Relaxed structures from a DFT study of the N vacancy at the inversion domain boundary of the type IDB* on (10-10) in AlN (P63mc)

They can include metastable forms and reference structures, such as a clean host or a free molecule. Learned potentials proposed many of the starting structures, and made any amorphous part.

A guest at one site (Al168N167, charge +1), relaxed in r2SCAN:
335
Lattice="9.3213 0 0 0 9.9579 0 0 0 37.7299" pbc="T T T"
N 0 3.038 0.879
N 3.105 3.038 0.879
N 6.213 3.037 0.87
Al 3.115 4.94 0.856
Al 6.213 4.939 0.857
Al 9.311 4.94 0.856
N 0.001 8.012 0.87
N 3.104 8.012 0.87
N 6.213 8.014 0.869
Al 3.114 9.91 0.857
Al 6.213 9.912 0.856
Al 9.312 9.91 0.857
Al 1.552 2.428 1.703
N 4.66 0.545 1.764
N 7.766 0.545 1.764
N 1.552 0.553 1.773
Al 4.665 2.439 1.754
Al 7.761 2.439 1.754
N 1.552 5.51 1.766
N 4.659 5.525 1.765
N 7.767 5.525 1.765
Al 1.552 7.43 1.753
Al 4.662 7.425 1.757
Al 7.765 7.425 1.757
N 4.652 3.039 3.551
N 7.774 3.038 3.551
Al 4.667 4.942 3.552
Al 7.76 4.942 3.552
Al 1.553 5.027 3.559
N 1.553 8.004 3.556
N 4.658 8.014 3.558
N 7.768 8.014 3.558
Al 1.553 9.907 3.558
Al 4.665 9.913 3.552
Al 7.761 9.913 3.552
N 6.213 0.549 4.45
N 0.007 0.556 4.447
N 3.098 0.556 4.447
Al 3.144 2.433 4.472
Al 6.213 2.442 4.455
Al 9.282 2.432 4.472
N -0.001 5.512 4.453
N 3.106 5.512 4.453
N 6.213 5.525 4.451
Al 3.111 7.43 4.454
Al 6.213 7.425 4.453
Al 9.315 7.43 4.454
N 0.007 3.049 6.233
N 3.098 3.049 6.233
N 6.213 3.048 6.236
N 3.106 8.025 6.239
N 6.213 8.026 6.241
N 9.32 8.025 6.239
Al 0 4.941 6.271
Al 3.105 4.941 6.271
Al 6.213 4.94 6.261
Al 0 9.914 6.268
Al 3.105 9.914 6.268
Al 6.213 9.915 6.26
N 1.553 0.543 7.116
N 4.658 0.547 7.111
N 7.768 0.547 7.111
Al 1.553 2.458 7.126
Al 4.664 2.464 7.122
Al 7.762 2.464 7.122
N 1.553 5.523 7.117
N 4.659 5.52 7.115
N 7.768 5.52 7.115
Al 1.553 7.444 7.123
Al 4.662 7.443 7.122
Al 7.765 7.443 7.122
Al 1.553 0.642 9.012
Al 4.659 0.644 9.007
Al 7.768 0.644 9.007
N 1.553 2.565 8.988
N 4.659 2.566 8.987
N 7.768 2.566 8.987
Al 1.553 5.625 9.012
Al 4.66 5.624 9.01
Al 7.767 5.624 9.01
N 1.553 7.545 8.99
N 4.66 7.544 8.989
N 7.767 7.544 8.989
N 3.107 0.058 9.864
N 6.214 0.059 9.862
N 9.32 0.058 9.864
Al 0 3.148 9.867
Al 3.106 3.148 9.867
Al 6.214 3.148 9.866
N -0.001 5.037 9.864
N 3.106 5.037 9.865
N 6.214 5.037 9.864
Al 3.107 8.126 9.867
Al 6.214 8.126 9.866
Al 9.32 8.126 9.867
Al -0.001 0.656 11.673
Al 3.107 0.656 11.673
Al 6.214 0.656 11.672
N -0.001 2.553 11.655
N 3.107 2.553 11.655
N 6.214 2.553 11.653
Al -0.001 5.635 11.673
Al 3.107 5.635 11.673
Al 6.214 5.635 11.673
N -0.001 7.532 11.655
N 3.107 7.532 11.655
N 6.214 7.532 11.654
N 1.553 0.063 12.552
N 4.66 0.063 12.552
N 7.767 0.063 12.552
Al 1.553 3.141 12.561
Al 4.66 3.141 12.561
Al 7.767 3.141 12.561
N 1.553 5.041 12.553
N 4.66 5.041 12.552
N 7.767 5.041 12.552
Al 1.553 8.12 12.561
Al 4.66 8.12 12.561
Al 7.767 8.12 12.561
N 1.553 2.551 14.347
N 4.66 2.551 14.346
N 7.767 2.551 14.346
N 1.553 7.53 14.347
N 4.66 7.53 14.347
N 7.767 7.53 14.347
Al 1.553 0.651 14.357
Al 4.66 0.651 14.357
Al 7.767 0.651 14.357
Al 1.553 5.631 14.357
Al 4.66 5.63 14.357
Al 7.767 5.63 14.357
N 0 0.061 15.244
N 3.107 0.061 15.244
N 6.214 0.061 15.244
N 0 5.04 15.244
N 3.107 5.04 15.244
N 6.214 5.04 15.244
Al 0 3.14 15.251
Al 3.107 3.14 15.251
Al 6.214 3.14 15.251
Al 0 8.119 15.251
Al 3.107 8.119 15.251
Al 6.214 8.119 15.251
Al 0 0.65 17.045
Al 3.107 0.65 17.045
Al 6.214 0.65 17.045
N 0 2.55 17.038
N 3.107 2.55 17.038
N 6.214 2.55 17.038
Al 0 5.629 17.045
Al 3.107 5.629 17.045
Al 6.214 5.629 17.045
N 0 7.529 17.038
N 3.107 7.529 17.038
N 6.214 7.529 17.038
N 1.553 0.061 17.935
N 4.66 0.061 17.936
N 7.767 0.061 17.936
Al 1.553 3.14 17.94
Al 4.66 3.14 17.94
Al 7.767 3.14 17.94
N 1.553 5.039 17.936
N 4.66 5.039 17.936
N 7.767 5.039 17.936
Al 1.553 8.119 17.94
Al 4.66 8.119 17.94
Al 7.767 8.119 17.94
Al 1.553 0.65 19.733
Al 4.66 0.65 19.733
Al 7.767 0.65 19.733
N 1.553 2.55 19.73
N 4.66 2.55 19.73
N 7.767 2.55 19.73
Al 1.553 5.629 19.733
Al 4.66 5.629 19.733
Al 7.767 5.629 19.733
N 1.553 7.529 19.73
N 4.66 7.529 19.73
N 7.767 7.529 19.73
N 0 0.061 20.627
N 3.107 0.061 20.627
N 6.214 0.061 20.627
Al 0 3.14 20.628
Al 3.107 3.14 20.628
Al 6.214 3.14 20.628
N 0 5.04 20.627
N 3.107 5.04 20.627
N 6.214 5.04 20.627
Al 0 8.119 20.628
Al 3.107 8.119 20.628
Al 6.214 8.119 20.628
Al 0 0.65 22.423
Al 3.107 0.65 22.423
Al 6.214 0.65 22.423
N 0 2.551 22.422
N 3.107 2.551 22.422
N 6.214 2.551 22.422
Al 0 5.629 22.423
Al 3.107 5.629 22.423
Al 6.214 5.629 22.423
N 0 7.53 22.422
N 3.107 7.53 22.422
N 6.214 7.53 22.422
N 1.553 0.063 23.319
N 4.66 0.063 23.319
N 7.767 0.063 23.319
Al 1.553 3.144 23.312
Al 4.66 3.144 23.312
Al 7.767 3.144 23.312
N 1.553 5.042 23.319
N 4.66 5.042 23.319
N 7.767 5.042 23.319
Al 1.553 8.123 23.312
Al 4.66 8.123 23.312
Al 7.767 8.123 23.312
Al 1.553 0.656 25.117
Al 4.66 0.656 25.117
Al 7.767 0.656 25.117
N 1.553 2.546 25.111
N 4.66 2.546 25.111
N 7.767 2.546 25.111
Al 1.553 5.635 25.117
Al 4.66 5.635 25.117
Al 7.767 5.635 25.117
N 1.553 7.525 25.111
N 4.66 7.525 25.111
N 7.767 7.525 25.111
N -0.001 0.074 25.985
N 3.107 0.074 25.985
N 6.214 0.074 25.985
Al -0.001 3.132 25.976
Al 3.107 3.132 25.976
Al 6.214 3.132 25.976
N -0.001 5.053 25.985
N 3.107 5.053 25.985
N 6.214 5.053 25.985
Al -0.001 8.111 25.975
Al 3.107 8.111 25.975
Al 6.214 8.111 25.975
N -0.001 3.035 27.861
N 3.106 3.036 27.861
N 6.214 3.036 27.861
Al -0.001 4.956 27.86
Al 3.106 4.956 27.86
Al 6.214 4.956 27.86
N -0.001 8.014 27.861
N 3.106 8.014 27.861
N 6.214 8.014 27.861
Al -0.001 9.935 27.86
Al 3.106 9.935 27.86
Al 6.214 9.935 27.86
N 1.553 0.562 28.735
N 4.66 0.562 28.735
N 7.767 0.562 28.735
Al 1.553 2.452 28.718
Al 4.66 2.452 28.718
Al 7.767 2.452 28.718
N 1.553 5.541 28.735
N 4.66 5.541 28.735
N 7.767 5.541 28.735
Al 1.553 7.431 28.718
Al 4.66 7.431 28.718
Al 7.767 7.431 28.718
N 1.553 3.043 30.527
N 4.66 3.043 30.527
N 7.767 3.043 30.527
Al 1.553 4.941 30.523
Al 4.66 4.941 30.523
Al 7.767 4.941 30.523
N 1.553 8.022 30.527
N 4.66 8.022 30.527
N 7.767 8.022 30.527
Al 1.553 9.919 30.523
Al 4.66 9.919 30.523
Al 7.767 9.92 30.523
N -0.001 0.554 31.424
N 3.106 0.554 31.424
N 6.213 0.554 31.424
Al -0.001 2.454 31.412
Al 3.106 2.454 31.412
Al 6.213 2.455 31.413
N -0.001 5.532 31.424
N 3.106 5.532 31.424
N 6.213 5.532 31.424
Al -0.001 7.433 31.412
Al 3.106 7.433 31.412
Al 6.213 7.434 31.412
N 3.106 3.041 33.219
N 6.213 3.042 33.22
N 9.32 3.041 33.219
Al 3.106 4.941 33.207
Al 6.213 4.941 33.208
Al 9.32 4.941 33.207
N 3.106 8.02 33.218
N 6.213 8.02 33.218
N 9.32 8.02 33.218
Al 3.106 9.92 33.208
Al 6.213 9.92 33.208
Al 9.32 9.92 33.208
N 1.553 0.551 34.116
N 4.659 0.551 34.116
N 7.767 0.551 34.116
Al 1.553 2.45 34.101
Al 4.66 2.451 34.102
Al 7.767 2.451 34.102
N 1.553 5.529 34.115
N 4.659 5.53 34.115
N 7.767 5.53 34.115
Al 1.553 7.43 34.101
Al 4.66 7.43 34.102
Al 7.767 7.43 34.102
N 1.552 3.038 35.912
N 4.659 3.039 35.912
N 7.767 3.039 35.912
Al 1.552 4.939 35.896
Al 4.661 4.94 35.896
Al 7.766 4.94 35.896
N 1.552 8.016 35.909
N 4.659 8.017 35.909
N 7.767 8.017 35.909
Al 1.552 9.915 35.896
Al 4.66 9.916 35.896
Al 7.766 9.916 35.896
N 0 0.548 36.809
N 3.105 0.548 36.809
N 6.213 0.548 36.805
Al 3.107 2.445 36.786
Al 6.213 2.447 36.793
Al 9.319 2.445 36.786
N 0 5.525 36.807
N 3.105 5.525 36.807
N 6.213 5.527 36.805
Al 3.106 7.426 36.791
Al 6.213 7.427 36.793
Al 9.32 7.426 36.791

A guest at one site (Al168N167, charge +1), relaxed in r2SCAN:
335
Lattice="9.3213 0 0 0 9.9579 0 0 0 37.7299" pbc="T T T"
N 3.1 3.035 0.86
N 6.221 3.035 0.86
Al 3.114 4.938 0.859
Al 6.207 4.938 0.859
Al 0 5.02 0.866
N -0.001 8.002 0.865
N 3.105 8.01 0.867
N 6.216 8.01 0.867
Al 0 9.904 0.865
Al 3.112 9.908 0.859
Al 6.208 9.908 0.859
N 4.66 0.546 1.759
N 1.546 0.553 1.756
N 7.775 0.553 1.756
Al 1.593 2.431 1.787
Al 4.66 2.44 1.769
Al 7.727 2.431 1.787
N 1.553 5.509 1.761
N 4.66 5.521 1.76
N 7.768 5.509 1.761
Al 1.558 7.429 1.767
Al 4.66 7.423 1.767
Al 7.762 7.429 1.767
N 1.545 3.038 3.547
N 4.66 3.036 3.55
N 7.775 3.039 3.546
Al 1.552 4.941 3.574
Al 4.66 4.939 3.564
Al 7.768 4.942 3.574
N 1.553 8.014 3.551
N 4.66 8.014 3.553
N 7.767 8.014 3.551
Al 1.552 9.913 3.571
Al 4.66 9.914 3.564
Al 7.769 9.913 3.571
N 3.105 0.55 4.446
N 6.215 0.55 4.446
N 3.106 5.526 4.448
N 6.215 5.526 4.448
N 0 0.547 4.45
Al 0 2.44 4.462
Al 3.112 2.444 4.459
Al 6.209 2.444 4.459
N 0 5.528 4.451
Al 0 7.426 4.458
Al 3.109 7.425 4.457
Al 6.212 7.425 4.457
N 0 3.05 6.238
N 3.105 3.05 6.237
N 6.215 3.05 6.237
N 0 8.028 6.24
N 3.106 8.028 6.239
N 6.214 8.028 6.239
Al 0 4.94 6.267
Al 3.107 4.941 6.264
Al 6.214 4.941 6.264
Al 0 9.917 6.268
Al 3.107 9.918 6.264
Al 6.214 9.918 6.264
N 1.553 0.546 7.114
N 4.66 0.547 7.112
N 7.767 0.546 7.114
Al 1.553 2.466 7.122
Al 4.66 2.466 7.12
Al 7.767 2.466 7.122
N 1.553 5.524 7.115
N 4.66 5.524 7.114
N 7.767 5.524 7.115
Al 1.554 7.445 7.122
Al 4.66 7.445 7.121
Al 7.767 7.445 7.122
Al 1.553 0.645 9.007
Al 4.66 0.645 9.006
Al 7.767 0.645 9.007
N 1.553 2.566 8.99
N 4.66 2.566 8.988
N 7.767 2.566 8.99
Al 1.553 5.624 9.008
Al 4.66 5.624 9.007
Al 7.767 5.624 9.008
N 1.553 7.545 8.99
N 4.66 7.545 8.99
N 7.767 7.545 8.99
N 0 0.059 9.864
N 3.107 0.059 9.864
N 6.213 0.059 9.864
Al 0 3.148 9.865
Al 3.107 3.148 9.865
Al 6.214 3.148 9.865
N 0 5.038 9.865
N 3.107 5.038 9.865
N 6.214 5.038 9.865
Al 0 8.127 9.865
Al 3.107 8.127 9.865
Al 6.214 8.127 9.865
Al 0 0.657 11.671
Al 3.107 0.657 11.67
Al 6.214 0.657 11.67
N 0 2.554 11.656
N 3.107 2.554 11.655
N 6.214 2.554 11.655
Al 0 5.636 11.671
Al 3.107 5.636 11.671
Al 6.214 5.636 11.671
N 0 7.533 11.656
N 3.107 7.533 11.656
N 6.214 7.533 11.656
N 1.553 0.063 12.553
N 4.66 0.063 12.553
N 7.767 0.063 12.553
Al 1.553 3.141 12.559
Al 4.66 3.141 12.559
Al 7.767 3.141 12.559
N 1.553 5.042 12.553
N 4.66 5.042 12.553
N 7.767 5.042 12.553
Al 1.553 8.12 12.559
Al 4.66 8.12 12.559
Al 7.767 8.12 12.559
N 1.553 2.552 14.347
N 4.66 2.552 14.347
N 7.767 2.552 14.347
N 1.553 7.531 14.348
N 4.66 7.531 14.348
N 7.767 7.531 14.348
Al 1.553 0.652 14.354
Al 4.66 0.652 14.354
Al 7.767 0.652 14.354
Al 1.553 5.631 14.355
Al 4.66 5.631 14.355
Al 7.767 5.631 14.355
N 0 0.062 15.245
N 3.107 0.062 15.245
N 6.214 0.062 15.245
Al 0 3.141 15.249
Al 3.107 3.141 15.249
Al 6.214 3.141 15.249
N 0 5.041 15.245
N 3.107 5.041 15.245
N 6.214 5.041 15.245
Al 0 8.12 15.249
Al 3.107 8.12 15.249
Al 6.214 8.12 15.249
Al 0 0.651 17.042
Al 3.107 0.651 17.042
Al 6.214 0.651 17.042
N 0 2.551 17.039
N 3.107 2.551 17.039
N 6.214 2.551 17.039
Al 0 5.63 17.042
Al 3.107 5.63 17.042
Al 6.214 5.63 17.042
N 0 7.53 17.039
N 3.107 7.53 17.039
N 6.214 7.53 17.039
N 1.553 0.061 17.936
N 4.66 0.061 17.936
N 7.767 0.061 17.936
Al 1.553 3.14 17.938
Al 4.66 3.14 17.938
Al 7.767 3.14 17.938
N 1.553 5.04 17.936
N 4.66 5.04 17.936
N 7.767 5.04 17.936
Al 1.553 8.119 17.938
Al 4.66 8.119 17.938
Al 7.767 8.119 17.938
Al 1.553 0.651 19.731
Al 4.66 0.651 19.731
Al 7.767 0.651 19.731
N 1.553 2.551 19.731
N 4.66 2.551 19.731
N 7.767 2.551 19.731
Al 1.553 5.63 19.731
Al 4.66 5.63 19.731
Al 7.767 5.63 19.731
N 1.553 7.53 19.731
N 4.66 7.53 19.731
N 7.767 7.53 19.731
N 0 0.062 20.628
N 3.107 0.062 20.628
N 6.214 0.062 20.628
Al 0 3.141 20.626
Al 3.107 3.141 20.626
Al 6.214 3.141 20.626
N 0 5.041 20.628
N 3.107 5.041 20.628
N 6.214 5.041 20.628
Al 0 8.12 20.626
Al 3.107 8.12 20.626
Al 6.214 8.12 20.626
Al 0 0.652 22.421
Al 3.107 0.652 22.421
Al 6.214 0.652 22.421
N 0 2.553 22.423
N 3.107 2.553 22.422
N 6.214 2.553 22.422
Al 0 5.631 22.421
Al 3.107 5.631 22.421
Al 6.214 5.631 22.421
N 0 7.532 22.422
N 3.107 7.532 22.422
N 6.214 7.532 22.422
N 1.553 0.064 23.32
N 4.66 0.064 23.32
N 7.767 0.064 23.32
Al 1.553 3.146 23.31
Al 4.66 3.146 23.31
Al 7.767 3.146 23.31
N 1.553 5.043 23.32
N 4.66 5.043 23.32
N 7.767 5.043 23.32
Al 1.553 8.125 23.31
Al 4.66 8.125 23.31
Al 7.767 8.125 23.31
Al 1.553 0.658 25.115
Al 4.66 0.658 25.115
Al 7.767 0.658 25.115
N 1.553 2.548 25.111
N 4.66 2.548 25.111
N 7.767 2.548 25.111
Al 1.553 5.637 25.115
Al 4.66 5.637 25.115
Al 7.767 5.637 25.115
N 1.553 7.527 25.111
N 4.66 7.527 25.111
N 7.767 7.527 25.111
N 0 0.076 25.985
N 3.107 0.076 25.985
N 6.214 0.076 25.985
Al 0 3.134 25.973
Al 3.107 3.134 25.973
Al 6.214 3.134 25.973
N 0 5.055 25.985
N 3.107 5.055 25.985
N 6.214 5.055 25.985
Al 0 8.113 25.973
Al 3.107 8.113 25.973
Al 6.214 8.113 25.973
N 0 3.037 27.862
N 3.107 3.037 27.862
N 6.214 3.037 27.862
Al 0 4.957 27.858
Al 3.107 4.957 27.858
Al 6.214 4.957 27.858
N 0 8.016 27.861
N 3.107 8.016 27.861
N 6.214 8.016 27.861
Al 0 9.936 27.858
Al 3.107 9.936 27.858
Al 6.214 9.936 27.858
N 1.553 0.563 28.736
N 4.66 0.563 28.736
N 7.768 0.563 28.736
Al 1.553 2.452 28.715
Al 4.66 2.453 28.716
Al 7.767 2.452 28.715
N 1.553 5.542 28.736
N 4.66 5.542 28.736
N 7.768 5.542 28.736
Al 1.553 7.431 28.715
Al 4.66 7.432 28.715
Al 7.767 7.431 28.715
N 1.553 3.043 30.528
N 4.66 3.043 30.529
N 7.767 3.043 30.528
Al 1.553 4.94 30.521
Al 4.66 4.94 30.521
Al 7.767 4.94 30.521
N 1.553 8.021 30.527
N 4.66 8.022 30.527
N 7.768 8.021 30.527
Al 1.553 9.918 30.521
Al 4.66 9.919 30.521
Al 7.767 9.918 30.521
N 0 0.552 31.425
N 3.106 0.552 31.425
N 6.214 0.552 31.425
Al 0 2.452 31.409
Al 3.107 2.453 31.41
Al 6.214 2.453 31.41
N 0 5.53 31.424
N 3.106 5.531 31.424
N 6.214 5.531 31.424
Al 0 7.432 31.409
Al 3.107 7.432 31.409
Al 6.214 7.432 31.41
N 0 3.038 33.221
N 3.106 3.039 33.221
N 6.215 3.039 33.221
Al 0 4.939 33.205
Al 3.108 4.939 33.205
Al 6.213 4.939 33.205
N 0 8.016 33.218
N 3.106 8.017 33.218
N 6.214 8.017 33.218
Al 0 9.915 33.206
Al 3.108 9.916 33.206
Al 6.213 9.916 33.206
N 1.552 0.548 34.118
N 4.66 0.548 34.114
N 7.768 0.548 34.118
Al 1.554 2.445 34.094
Al 4.66 2.446 34.102
Al 7.766 2.445 34.095
N 1.552 5.525 34.116
N 4.66 5.526 34.114
N 7.768 5.525 34.116
Al 1.553 7.426 34.1
Al 4.66 7.426 34.101
Al 7.767 7.426 34.1
N 1.552 3.036 35.917
N 4.66 3.035 35.909
N 7.768 3.036 35.918
Al 1.562 4.938 35.895
Al 4.66 4.937 35.895
Al 7.758 4.938 35.895
N 1.551 8.011 35.908
N 4.66 8.012 35.907
N 7.77 8.011 35.908
Al 1.561 9.908 35.896
Al 4.66 9.91 35.895
Al 7.76 9.908 35.896
Al 0 2.428 36.745
N 3.107 0.543 36.803
N 6.213 0.543 36.803
N 0 0.551 36.812
Al 3.112 2.437 36.793
Al 6.208 2.437 36.793
N 0 5.508 36.805
N 3.107 5.523 36.803
N 6.214 5.523 36.803
Al 0 7.428 36.792
Al 3.109 7.424 36.796
Al 6.212 7.424 36.796

A guest at one site (Al168N167, charge +1), relaxed in r2SCAN:
335
Lattice="9.3213 0 0 0 9.9579 0 0 0 37.7299" pbc="T T T"
N 0 3.041 0.866
N 3.107 3.041 0.866
N 6.214 3.041 0.866
Al 0 4.941 0.864
Al 3.107 4.941 0.864
Al 6.214 4.941 0.864
N 0 8.02 0.866
N 3.107 8.02 0.866
N 6.214 8.02 0.866
Al 0 9.92 0.864
Al 3.107 9.92 0.864
Al 6.214 9.92 0.864
N 1.554 0.551 1.763
N 4.661 0.551 1.763
N 7.768 0.551 1.763
Al 1.554 2.451 1.758
Al 4.661 2.451 1.758
Al 7.768 2.451 1.758
N 1.554 5.53 1.763
N 4.661 5.53 1.763
N 7.768 5.53 1.763
Al 1.554 7.429 1.758
Al 4.661 7.429 1.758
Al 7.768 7.429 1.758
N 1.554 3.039 3.558
N 4.661 3.039 3.558
N 7.768 3.039 3.558
Al 1.554 4.94 3.554
Al 4.661 4.94 3.554
Al 7.768 4.94 3.554
N 1.554 8.018 3.558
N 4.661 8.018 3.558
N 7.768 8.018 3.558
Al 1.554 9.919 3.554
Al 4.661 9.919 3.554
Al 7.768 9.919 3.554
Al 0 2.446 4.442
Al 3.107 2.446 4.442
Al 6.214 2.446 4.442
Al 0 7.425 4.442
Al 3.107 7.425 4.442
Al 6.214 7.425 4.442
N 0 0.549 4.455
N 3.107 0.549 4.455
N 6.214 0.549 4.455
N 0 5.528 4.455
N 3.107 5.528 4.455
N 6.214 5.528 4.455
N 0 3.044 6.247
N 3.107 3.044 6.247
N 6.214 3.044 6.247
Al 0 4.934 6.248
Al 3.107 4.934 6.248
Al 6.214 4.934 6.248
N 0 8.023 6.246
N 3.107 8.023 6.247
N 6.214 8.023 6.247
Al 0 9.913 6.248
Al 3.107 9.913 6.248
Al 6.214 9.913 6.248
N 1.554 0.537 7.121
N 4.661 0.537 7.121
N 7.768 0.537 7.121
Al 1.554 2.457 7.106
Al 4.661 2.457 7.106
Al 7.768 2.458 7.106
N 1.554 5.516 7.121
N 4.661 5.515 7.121
N 7.768 5.516 7.121
Al 1.554 7.436 7.105
Al 4.661 7.436 7.106
Al 7.768 7.436 7.105
Al 1.554 0.635 8.991
Al 4.661 0.635 8.991
Al 7.768 0.635 8.991
N 1.554 2.555 8.997
N 4.661 2.555 8.998
N 7.768 2.555 8.997
Al 1.554 5.615 8.991
Al 4.661 5.615 8.991
Al 7.768 5.615 8.991
N 1.554 7.535 8.996
N 4.661 7.534 8.997
N 7.768 7.535 8.996
Al 0 3.141 9.847
Al 3.107 3.141 9.848
Al 6.214 3.141 9.848
Al 0 8.12 9.847
Al 3.107 8.119 9.848
Al 6.214 8.119 9.848
N 0 0.052 9.872
N 3.107 0.052 9.871
N 6.215 0.052 9.871
N 0 5.03 9.872
N 3.107 5.03 9.872
N 6.215 5.03 9.872
Al 0 0.654 11.654
Al 3.108 0.653 11.654
Al 6.214 0.653 11.654
N 0 2.552 11.665
N 3.107 2.551 11.665
N 6.215 2.551 11.665
Al 0 5.636 11.654
Al 3.108 5.634 11.654
Al 6.214 5.634 11.654
N 0 7.532 11.662
N 3.107 7.531 11.662
N 6.215 7.531 11.662
Al 1.555 3.144 12.537
Al 4.661 3.143 12.544
Al 7.767 3.144 12.537
Al 1.554 8.121 12.542
Al 4.661 8.121 12.544
Al 7.768 8.121 12.542
N 1.553 0.065 12.56
N 4.661 0.064 12.558
N 7.769 0.065 12.56
N 1.553 5.042 12.562
N 4.661 5.042 12.558
N 7.769 5.042 12.562
Al 1.563 0.653 14.339
Al 4.661 0.654 14.34
Al 7.759 0.653 14.339
Al 1.562 5.64 14.34
Al 4.661 5.639 14.339
Al 7.76 5.64 14.34
N 1.553 2.554 14.362
N 4.661 2.556 14.353
N 7.769 2.554 14.362
N 1.551 7.538 14.352
N 4.661 7.536 14.351
N 7.77 7.538 14.352
N 0 0.083 15.249
N 3.107 0.068 15.247
N 6.215 0.068 15.247
Al 0 3.163 15.188
Al 3.113 3.154 15.237
Al 6.208 3.154 15.237
N 3.108 5.048 15.247
N 6.214 5.048 15.247
Al 0 8.121 15.236
Al 3.109 8.125 15.24
Al 6.213 8.125 15.24
N 0 5.039 15.256
Al 0 0.573 17.04
Al 3.114 0.654 17.032
Al 6.207 0.654 17.032
N 3.101 2.556 17.034
N 6.221 2.556 17.034
Al 0 5.646 17.039
Al 3.112 5.641 17.033
Al 6.209 5.641 17.033
N 0 7.548 17.039
N 3.105 7.539 17.04
N 6.216 7.539 17.04
N 1.553 0.083 17.935
N 4.661 0.071 17.934
N 7.769 0.083 17.935
Al 4.661 3.152 17.943
N 1.546 5.039 17.93
N 4.661 5.046 17.933
N 7.775 5.039 17.93
Al 1.559 8.121 17.942
Al 4.661 8.127 17.941
Al 7.763 8.121 17.942
Al 1.595 3.161 17.961
Al 7.727 3.161 17.962
Al 1.553 0.653 19.746
Al 4.661 0.655 19.736
Al 7.769 0.652 19.746
N 1.545 2.554 19.72
N 4.661 2.557 19.723
N 7.776 2.554 19.72
Al 1.552 5.639 19.743
Al 4.661 5.638 19.736
Al 7.769 5.639 19.744
N 1.553 7.537 19.725
N 4.661 7.537 19.727
N 7.768 7.537 19.725
N 0 0.065 20.624
N 3.106 0.067 20.622
N 6.215 0.067 20.622
Al 3.112 3.147 20.637
Al 6.209 3.147 20.637
Al 0 3.151 20.641
N 0 5.046 20.624
N 3.106 5.044 20.62
N 6.216 5.043 20.62
Al 0 8.123 20.636
Al 3.109 8.124 20.635
Al 6.212 8.124 20.635
Al 0 0.65 22.435
Al 3.107 0.649 22.432
Al 6.214 0.649 22.432
N 0 2.551 22.415
N 3.105 2.551 22.414
N 6.216 2.551 22.414
Al 0 5.632 22.435
Al 3.107 5.63 22.431
Al 6.214 5.63 22.431
N 0 7.531 22.417
N 3.107 7.531 22.416
N 6.215 7.531 22.416
N 1.554 0.061 23.314
N 4.661 0.061 23.313
N 7.767 0.061 23.314
Al 1.553 3.143 23.322
Al 4.661 3.142 23.32
Al 7.768 3.143 23.322
N 1.554 5.04 23.313
N 4.661 5.039 23.311
N 7.767 5.04 23.313
Al 1.554 8.122 23.321
Al 4.661 8.121 23.321
Al 7.767 8.122 23.321
Al 1.554 0.65 25.128
Al 4.661 0.65 25.127
Al 7.768 0.65 25.128
N 1.553 2.54 25.104
N 4.661 2.54 25.103
N 7.768 2.54 25.104
Al 1.554 5.629 25.127
Al 4.661 5.629 25.126
Al 7.767 5.629 25.127
N 1.553 7.519 25.105
N 4.661 7.519 25.104
N 7.768 7.519 25.105
N 0 0.065 25.98
N 3.107 0.065 25.979
N 6.214 0.065 25.979
Al 0 3.124 25.984
Al 3.107 3.124 25.984
Al 6.214 3.124 25.984
N 0 5.044 25.979
N 3.107 5.044 25.979
N 6.214 5.044 25.979
Al 0 8.103 25.984
Al 3.107 8.103 25.984
Al 6.214 8.103 25.984
N 0 3.026 27.855
N 3.107 3.026 27.855
N 6.214 3.026 27.855
Al 0 4.946 27.869
Al 3.107 4.946 27.869
Al 6.214 4.946 27.869
N 0 8.005 27.855
N 3.107 8.005 27.855
N 6.214 8.005 27.855
Al 0 9.925 27.869
Al 3.107 9.925 27.869
Al 6.214 9.925 27.869
N 1.554 0.554 28.729
N 4.661 0.554 28.729
N 7.768 0.554 28.729
Al 1.554 2.444 28.727
Al 4.661 2.444 28.727
Al 7.768 2.444 28.727
N 1.554 5.533 28.729
N 4.661 5.533 28.729
N 7.768 5.533 28.729
Al 1.553 7.423 28.727
Al 4.661 7.423 28.727
Al 7.768 7.423 28.727
N 1.553 3.038 30.521
N 4.661 3.038 30.521
N 7.768 3.038 30.521
Al 1.553 4.935 30.533
Al 4.661 4.935 30.533
Al 7.768 4.935 30.533
N 1.553 8.017 30.521
N 4.661 8.017 30.521
N 7.768 8.017 30.521
Al 1.553 9.914 30.533
Al 4.661 9.914 30.533
Al 7.768 9.914 30.533
N 0 0.55 31.418
N 3.107 0.55 31.418
N 6.214 0.55 31.418
Al 0 2.451 31.421
Al 3.107 2.451 31.421
Al 6.214 2.451 31.421
N 0 5.529 31.418
N 3.107 5.529 31.418
N 6.214 5.529 31.418
Al 0 7.43 31.421
Al 3.107 7.43 31.421
Al 6.214 7.43 31.421
N 0 3.04 33.213
N 3.107 3.04 33.213
N 6.214 3.04 33.213
Al 0 4.94 33.217
Al 3.107 4.94 33.217
Al 6.214 4.94 33.217
N 0 8.019 33.213
N 3.107 8.019 33.213
N 6.214 8.019 33.213
Al 0 9.919 33.217
Al 3.107 9.919 33.217
Al 6.214 9.919 33.217
N 1.553 0.551 34.11
N 4.661 0.551 34.11
N 7.768 0.551 34.11
Al 1.553 2.451 34.111
Al 4.661 2.451 34.111
Al 7.768 2.451 34.111
N 1.553 5.53 34.11
N 4.661 5.53 34.11
N 7.768 5.53 34.11
Al 1.553 7.43 34.111
Al 4.661 7.43 34.111
Al 7.768 7.43 34.111
N 1.553 3.041 35.904
N 4.661 3.041 35.904
N 7.768 3.041 35.904
Al 1.553 4.941 35.905
Al 4.661 4.941 35.905
Al 7.768 4.941 35.905
N 1.553 8.02 35.904
N 4.661 8.02 35.904
N 7.768 8.02 35.904
Al 1.553 9.92 35.905
Al 4.661 9.92 35.905
Al 7.768 9.92 35.905
N 0 0.552 36.802
N 3.107 0.552 36.802
N 6.214 0.552 36.802
Al 0 2.452 36.8
Al 3.107 2.452 36.8
Al 6.214 2.452 36.8
N 0 5.531 36.802
N 3.107 5.531 36.801
N 6.214 5.531 36.801
Al 0 7.43 36.8
Al 3.107 7.43 36.8
Al 6.214 7.43 36.8
